Relaxed structures: P212121 BaGeO3(001) on P-4m2 AlGaAs2(001) [zincblende (100)]

5 cells of BaGeO3(001) on 8 of AlGaAs2(001), with [010] along [110]; the film is strained by −0.9% and −1.6% in the plane and +1.2% along its normal. The learned potential PET-MAD placed the film on the substrate, for up to three pairs of terminations. DFT then relaxed up to 6 Å on each side of the interface, with the rest of the substrate held and the rest of the film rigid, and the same atoms of each slab alone.

The interface (32 Al, 64 As, 30 Ba, 32 Ga, 30 Ge and 90 O atoms), relaxed in r2SCAN+rVV10:
278
Lattice="3.9959 3.9959 0 -15.9836 15.9836 0 0 0 53.76" pbc="T T F"
Ga 0 0 6.891
As -0.003 2.283 6.939
Ga -3.996 3.996 6.891
As 0 5.709 6.943
As -3.998 6.279 6.939
Ga -7.992 7.992 6.891
As -3.996 9.705 6.943
As -7.994 10.274 6.939
Ga -11.988 11.988 6.891
As -7.992 13.701 6.943
As -11.99 14.27 6.939
As -11.988 17.697 6.943
Al 1.997 1.995 8.434
Al -1.999 5.991 8.434
Al 1.997 5.99 8.436
Al -5.995 9.987 8.434
Al -1.999 9.986 8.436
Al -9.991 13.983 8.434
Al -5.995 13.982 8.436
Al -9.991 17.978 8.436
As -2.003 3.994 9.872
As 2.004 3.992 9.872
As -5.999 7.989 9.872
As -1.992 7.988 9.872
As -9.995 11.985 9.872
As -5.988 11.984 9.872
As -13.991 15.981 9.872
As -9.984 15.98 9.872
Ga 0 0 11.285
Ga -3.996 3.996 11.285
Ga 0 3.996 11.285
Ga -7.992 7.992 11.285
Ga -3.996 7.992 11.285
Ga -11.988 11.988 11.285
Ga -7.992 11.988 11.285
Ga -11.988 15.984 11.285
As 0 1.998 12.706
As -3.996 5.994 12.706
As 0 5.994 12.706
As -7.992 9.99 12.706
As -3.996 9.99 12.706
As -11.988 13.986 12.706
As -7.992 13.986 12.706
As -11.988 17.982 12.706
Al -1.998 1.998 14.121
Al 1.998 1.998 14.121
Al -5.994 5.994 14.121
Al -1.998 5.994 14.121
Al -9.99 9.99 14.121
Al -5.994 9.99 14.121
Al -13.986 13.986 14.121
Al -9.99 13.986 14.121
As -1.998 3.996 15.536
As 1.998 3.996 15.536
As -5.994 7.992 15.536
As -1.998 7.992 15.536
As -9.99 11.988 15.536
As -5.994 11.988 15.536
As -13.986 15.984 15.536
As -9.99 15.984 15.536
Ga 0 0 16.957
Ga -3.996 3.996 16.957
Ga 0 3.996 16.957
Ga -7.992 7.992 16.957
Ga -3.996 7.992 16.957
Ga -11.988 11.988 16.957
Ga -7.992 11.988 16.957
Ga -11.988 15.984 16.957
As 0 1.998 18.378
As -3.996 5.994 18.378
As 0 5.994 18.378
As -7.992 9.99 18.378
As -3.996 9.99 18.378
As -11.988 13.986 18.378
As -7.992 13.986 18.378
As -11.988 17.982 18.378
Al -1.998 1.998 19.793
Al 1.998 1.998 19.793
Al -5.994 5.994 19.793
Al -1.998 5.994 19.793
Al -9.99 9.99 19.793
Al -5.994 9.99 19.793
Al -13.986 13.986 19.793
Al -9.99 13.986 19.793
As -1.998 3.996 21.208
As 1.998 3.996 21.208
As -5.994 7.992 21.208
As -1.998 7.992 21.208
As -9.99 11.988 21.208
As -5.994 11.988 21.208
As -13.986 15.984 21.208
As -9.99 15.984 21.208
Ga -3.987 4.007 22.611
Ga -0.013 3.989 22.593
Ga -7.976 8.02 22.62
Ga -4.002 8.012 22.593
Ga -7.997 12.024 22.648
Ga -11.996 15.941 22.646
Ga -11.987 19.957 22.624
Ga -7.984 15.973 22.667
As -0.037 2.005 24.007
As -3.991 6.027 23.99
As -0.009 5.98 23.986
As -7.946 10.015 24.035
As -3.942 9.995 24.005
As -12.039 17.953 24.037
As -11.964 13.959 24.132
As -7.994 13.999 24.143
Al 1.92 2.025 25.447
Al -5.952 5.965 25.431
Al -1.997 6.05 25.384
Al 1.962 5.957 25.41
Al -5.909 10.037 25.422
Al -9.912 9.959 25.488
Al -10.046 17.936 25.453
Al -9.981 13.985 25.639
As -2.365 4.018 26.711
As -6.132 8.012 26.794
As -14.461 15.956 26.791
As 2.089 4.016 27.003
As -1.689 7.991 26.954
As -9.997 11.893 27.018
As -5.532 11.979 26.97
As -10.006 16.065 27.126
Ga -0.2 4.141 27.527
Ga -3.935 7.822 27.566
Ga -12.322 16.393 27.61
Ga -7.71 11.577 27.693
O -0.619 4.066 29.403
O -4.042 7.198 29.395
O -7.446 10.605 29.407
O -13.098 16.87 29.35
Ba -0.09 1.075 29.74
Ba -3.541 4.315 29.786
O -10.515 13.456 29.814
Ba -6.943 7.518 29.863
Ba -12.994 13.812 29.886
Ba -10.124 10.739 30.073
O 1.397 5.989 30.586
O -2.03 9.186 30.591
Ge 0.407 4.597 30.696
Ge -2.982 7.765 30.658
Ge -6.33 10.988 30.698
O -5.278 12.34 30.755
Ge -12.322 17.381 30.81
O -11.368 18.81 30.786
O -5.204 9.57 30.886
Ge -9.447 14.122 30.935
O -8.454 15.521 30.85
O 1.502 3.209 31.004
O -1.803 6.433 30.951
O -8.19 12.824 31.183
O -11.255 15.999 31.198
O -0.436 4.561 32.282
O -3.785 7.705 32.252
O -7.026 10.767 32.342
O -13.263 17.282 32.331
Ge -1.826 5.681 32.598
Ge -5.145 8.869 32.573
O -10.077 14.079 32.644
Ge 1.397 2.485 32.657
O -3.217 4.673 32.707
O -6.5 7.822 32.735
O -0.013 1.516 32.767
Ge -8.258 12.025 32.785
Ge -11.417 15.272 32.84
O -9.682 11.08 32.938
O -12.823 14.3 32.937
Ba 1.599 6.227 33.494
Ba -1.66 9.403 33.473
Ba -4.881 12.57 33.55
Ba -8.067 15.806 33.607
Ba -11.215 19.026 33.568
O -1.329 6.662 33.923
O -4.569 9.821 33.888
O 1.911 3.475 33.968
O -7.603 12.964 34.064
O -10.911 16.337 34.092
O -1.742 3.194 35.907
O -4.938 6.391 35.907
O -8.135 9.587 35.907
O -11.332 12.784 35.907
O -14.528 15.981 35.907
Ba 1.017 2.803 36.39
Ba -2.18 6 36.39
Ba -5.376 9.196 36.39
Ba -8.573 12.393 36.39
Ba -11.77 15.59 36.39
O 0.31 5.206 37.076
O -2.887 8.402 37.076
O -6.083 11.599 37.076
O -9.28 14.796 37.076
O -12.477 17.993 37.076
Ge 1.292 6.614 37.212
Ge -1.905 9.81 37.212
Ge -5.102 13.007 37.212
Ge -8.298 16.204 37.212
Ge -11.495 19.401 37.212
O -0.685 0.757 37.546
O -3.881 3.953 37.546
O -7.078 7.15 37.546
O -10.275 10.347 37.546
O -13.472 13.544 37.546
O -1.966 2.677 38.859
O -5.163 5.874 38.859
O -8.36 9.07 38.859
O -11.556 12.267 38.859
O -14.753 15.464 38.859
Ge -0.64 1.492 39.194
Ge -3.837 4.689 39.194
Ge -7.034 7.886 39.194
Ge -10.23 11.083 39.194
Ge -13.427 14.279 39.194
O 0.745 2.505 39.338
O -2.452 5.702 39.338
O -5.648 8.899 39.338
O -8.845 12.095 39.338
O -12.042 15.292 39.338
Ba -0.033 4.975 40.012
Ba -3.229 8.172 40.012
Ba -6.426 11.369 40.012
Ba -9.623 14.565 40.012
Ba -12.82 17.762 40.012
O 2.811 4.496 40.492
O -0.386 7.692 40.492
O -3.583 10.889 40.492
O -6.779 14.086 40.492
O -9.976 17.283 40.492
O -0.749 4.074 42.382
O -3.945 7.271 42.382
O -7.142 10.468 42.382
O -10.339 13.664 42.382
O -13.536 16.861 42.382
Ba -0.282 1.218 42.879
Ba -3.479 4.415 42.879
Ba -6.676 7.611 42.879
Ba -9.872 10.808 42.879
Ba -13.069 14.005 42.879
O 1.229 5.998 43.631
O -1.968 9.195 43.631
O -5.165 12.392 43.631
O -8.361 15.589 43.631
O -11.558 18.785 43.631
Ge 0.226 4.591 43.702
Ge -2.971 7.788 43.702
Ge -6.168 10.985 43.702
Ge -9.364 14.181 43.702
Ge -12.561 17.378 43.702
O 1.392 3.243 43.984
O -1.805 6.44 43.984
O -5.001 9.637 43.984
O -8.198 12.833 43.984
O -11.395 16.03 43.984
O -0.516 4.537 45.338
O -3.713 7.734 45.338
O -6.91 10.931 45.338
O -10.107 14.127 45.338
O -13.303 17.324 45.338
Ge 1.387 2.583 45.685
Ge -1.81 5.78 45.685
Ge -5.007 8.976 45.685
Ge -8.203 12.173 45.685
Ge -11.4 15.37 45.685
O -0.006 1.589 45.85
O -3.203 4.785 45.85
O -6.399 7.982 45.85
O -9.596 11.179 45.85
O -12.793 14.376 45.85
Ba 1.543 6.246 46.423
Ba -1.654 9.443 46.423
Ba -4.85 12.639 46.423
Ba -8.047 15.836 46.423
Ba -11.244 19.033 46.423
O 2.048 3.644 46.842
O -1.149 6.84 46.842
O -4.346 10.037 46.842
O -7.543 13.234 46.842
O -10.739 16.431 46.842

The strained slab of P212121 BaGeO3(001) alone (30 Ba, 30 Ge and 90 O atoms), relaxed in r2SCAN+rVV10:
150
Lattice="3.9959 3.9959 0 -15.9836 15.9836 0 0 0 30.72" pbc="T T F"
O -0.82 3.928 6.702
O -4.017 7.124 6.702
O -7.213 10.322 6.702
O -10.41 13.518 6.702
O -13.607 16.714 6.702
Ba -0.247 1.218 7.147
Ba -3.444 4.414 7.147
Ba -6.641 7.611 7.147
Ba -9.838 10.808 7.147
Ba -13.034 14.005 7.147
O 1.227 5.969 7.73
O -1.97 9.166 7.73
O -5.166 12.362 7.731
O -8.363 15.559 7.732
O -11.56 18.756 7.73
Ge 0.228 4.576 7.878
Ge -2.969 7.773 7.877
Ge -6.166 10.97 7.878
Ge -9.363 14.167 7.878
Ge -12.559 17.363 7.877
O 1.465 3.275 8.226
O -1.732 6.472 8.226
O -4.929 9.668 8.226
O -8.127 12.866 8.226
O -11.323 16.063 8.226
O -0.442 4.559 9.571
O -3.638 7.756 9.571
O -6.835 10.953 9.572
O -10.031 14.149 9.572
O -13.228 17.347 9.571
O 0.001 1.526 9.925
Ge 1.407 2.529 9.861
O -3.196 4.723 9.924
Ge -1.789 5.725 9.861
O -6.393 7.92 9.925
Ge -4.986 8.922 9.861
O -9.59 11.116 9.925
Ge -8.183 12.118 9.862
O -12.786 14.313 9.925
Ge -11.379 15.315 9.861
Ba 1.587 6.229 10.681
Ba -1.61 9.426 10.681
Ba -4.806 12.622 10.681
Ba -8.003 15.819 10.681
Ba -11.2 19.016 10.681
O 1.929 3.502 11.179
O -1.267 6.698 11.179
O -4.464 9.895 11.179
O -7.661 13.092 11.179
O -10.858 16.289 11.179
O -1.726 3.173 13.063
O -4.923 6.37 13.063
O -8.12 9.566 13.063
O -11.317 12.763 13.063
O -14.513 15.96 13.063
Ba 1.032 2.782 13.547
Ba -2.164 5.979 13.547
Ba -5.361 9.175 13.547
Ba -8.558 12.372 13.547
Ba -11.755 15.569 13.547
O 0.325 5.185 14.233
O -2.872 8.382 14.233
O -6.068 11.578 14.233
O -9.265 14.775 14.233
O -12.462 17.972 14.233
Ge 1.307 6.593 14.369
Ge -1.89 9.79 14.369
Ge -5.087 12.986 14.369
Ge -8.283 16.183 14.369
Ge -11.48 19.38 14.369
O -0.67 0.736 14.703
O -3.866 3.933 14.703
O -7.063 7.129 14.703
O -10.26 10.326 14.703
O -13.457 13.523 14.703
O -1.951 2.656 16.016
O -5.148 5.853 16.016
O -8.345 9.05 16.016
O -11.541 12.246 16.016
O -14.738 15.443 16.016
Ge -0.625 1.472 16.351
Ge -3.822 4.668 16.351
Ge -7.019 7.865 16.351
Ge -10.215 11.062 16.351
Ge -13.412 14.258 16.351
O 0.76 2.484 16.495
O -2.437 5.681 16.495
O -5.633 8.878 16.495
O -8.83 12.074 16.495
O -12.027 15.271 16.495
Ba -0.018 4.954 17.169
Ba -3.214 8.151 17.169
Ba -6.411 11.348 17.169
Ba -9.608 14.544 17.169
Ba -12.805 17.741 17.169
O 2.826 4.475 17.649
O -0.371 7.671 17.649
O -3.568 10.868 17.649
O -6.764 14.065 17.649
O -9.961 17.262 17.649
O -0.734 4.053 19.539
O -3.93 7.25 19.539
O -7.127 10.447 19.539
O -10.324 13.643 19.539
O -13.52 16.84 19.539
Ba -0.267 1.197 20.036
Ba -3.464 4.394 20.036
Ba -6.66 7.59 20.036
Ba -9.857 10.787 20.036
Ba -13.054 13.984 20.036
O 1.244 5.978 20.788
O -1.953 9.174 20.788
O -5.15 12.371 20.788
O -8.346 15.568 20.788
O -11.543 18.765 20.788
Ge 0.241 4.57 20.859
Ge -2.956 7.767 20.859
Ge -6.152 10.964 20.859
Ge -9.349 14.16 20.859
Ge -12.546 17.357 20.859
O 1.407 3.222 21.141
O -1.79 6.419 21.141
O -4.986 9.616 21.141
O -8.183 12.812 21.141
O -11.38 16.009 21.141
O -0.501 4.516 22.494
O -3.698 7.713 22.494
O -6.895 10.91 22.494
O -10.091 14.107 22.494
O -13.288 17.303 22.494
Ge 1.402 2.562 22.842
Ge -1.795 5.759 22.842
Ge -4.992 8.956 22.842
Ge -8.188 12.152 22.842
Ge -11.385 15.349 22.842
O 0.009 1.568 23.006
O -3.188 4.765 23.006
O -6.384 7.961 23.006
O -9.581 11.158 23.006
O -12.778 14.355 23.006
Ba 1.558 6.225 23.58
Ba -1.638 9.422 23.58
Ba -4.835 12.618 23.58
Ba -8.032 15.815 23.58
Ba -11.229 19.012 23.58
O 2.063 3.623 23.999
O -1.134 6.819 23.999
O -4.331 10.016 23.999
O -7.527 13.213 23.999
O -10.724 16.41 23.999
